Relaxed structures: Fm-3m HfN(100) on Fm-3m Rh(111)

3 cells of HfN(100) on 5 of Rh(111), with [001] along [1-21]; the film is strained by +2.9% and −0.9% in the plane and −0.1% along its normal. The learned potential PET-MAD placed the film on the substrate, for up to three pairs of terminations. DFT then relaxed up to 6 Å on each side of the interface, with the rest of the substrate held and the rest of the film rigid, and the same atoms of each slab alone.

The interface (18 Hf, 18 N and 30 Rh atoms), relaxed in r2SCAN+rVV10:
66
Lattice="0 4.6473 0 -6.7078 -2.3237 0 0 0 38.4" pbc="T T F"
Rh -5.364 -1.55 6.768
Rh -6.706 0.774 6.768
Rh -4.022 0.774 6.768
Rh -1.339 0.774 6.768
Rh -2.681 3.098 6.768
Rh -6.707 -0.777 8.907
Rh -4.024 -0.777 8.907
Rh -5.366 1.547 8.907
Rh -2.682 1.547 8.907
Rh -1.341 3.87 8.907
Rh -6.702 -2.319 11.07
Rh -5.36 0.005 11.07
Rh -2.677 0.005 11.07
Rh -4.019 2.328 11.07
Rh -1.336 2.328 11.07
Rh -5.362 -1.546 13.259
Rh -6.703 0.777 13.252
Rh -4.021 0.772 13.273
Rh -1.335 0.776 13.257
Rh -2.676 3.096 13.272
Rh -6.702 -0.758 15.415
Rh -4.021 -0.781 15.437
Rh -2.675 1.543 15.436
Rh -5.365 1.562 15.428
Rh -1.331 3.885 15.427
Rh -5.386 0.013 17.623
Rh -1.309 2.336 17.621
Rh -6.701 -2.297 17.656
Rh -2.696 0.007 17.664
Rh -3.999 2.33 17.666
Hf -4.465 -1.068 19.956
Hf -6.7 1.175 19.973
Hf -2.228 1.255 19.958
N -6.701 -1.098 20.462
N -4.464 1.233 20.454
N -2.228 3.557 20.454
Hf -6.7 -1.099 22.545
N -4.464 -1.091 22.548
N -6.7 1.231 22.548
Hf -4.463 1.236 22.541
N -2.229 1.232 22.548
Hf -2.23 3.559 22.542
N -6.7 -1.09 24.849
N -4.464 1.232 24.847
N -2.228 3.555 24.847
Hf -4.464 -1.091 24.868
Hf -6.7 1.232 24.867
Hf -2.228 1.233 24.868
Hf -6.7 -1.091 27.108
N -4.464 -1.091 27.108
N -6.7 1.232 27.108
Hf -4.464 1.232 27.108
N -2.228 1.232 27.108
Hf -2.228 3.556 27.108
N -6.699 -1.092 29.377
Hf -4.463 -1.091 29.353
Hf -6.699 1.233 29.353
N -4.463 1.232 29.377
Hf -2.227 1.233 29.353
N -2.227 3.555 29.377
Hf -6.697 -1.092 31.505
Hf -4.461 1.232 31.505
Hf -2.225 3.556 31.505
N -4.461 -1.091 31.698
N -6.697 1.232 31.698
N -2.225 1.232 31.698

The strained slab of Fm-3m HfN(100) alone (18 Hf and 18 N atoms), relaxed in r2SCAN+rVV10:
36
Lattice="0 4.6473 0 -6.7078 -2.3237 0 0 0 25.6" pbc="T T F"
N -6.699 -1.087 7.134
N -4.463 1.237 7.134
N -2.227 3.561 7.134
Hf -4.463 -1.087 7.311
Hf -6.699 1.237 7.311
Hf -2.227 1.237 7.311
N -4.463 -1.087 9.4
N -6.699 1.237 9.4
N -2.227 1.237 9.4
Hf -6.699 -1.086 9.487
Hf -4.463 1.237 9.487
Hf -2.227 3.561 9.487
Hf -4.463 -1.086 11.639
Hf -6.698 1.238 11.639
Hf -2.227 1.238 11.639
N -6.698 -1.086 11.735
N -4.463 1.237 11.735
N -2.227 3.561 11.735
Hf -6.698 -1.086 13.921
N -4.462 -1.086 13.921
N -6.698 1.238 13.921
Hf -4.462 1.238 13.921
N -2.227 1.238 13.921
Hf -2.227 3.561 13.921
N -6.697 -1.087 16.189
Hf -4.462 -1.085 16.166
Hf -6.697 1.238 16.166
N -4.461 1.237 16.189
Hf -2.226 1.238 16.166
N -2.225 3.561 16.189
Hf -6.695 -1.086 18.318
Hf -4.459 1.238 18.318
Hf -2.223 3.561 18.318
N -4.459 -1.086 18.511
N -6.695 1.238 18.511
N -2.223 1.238 18.511
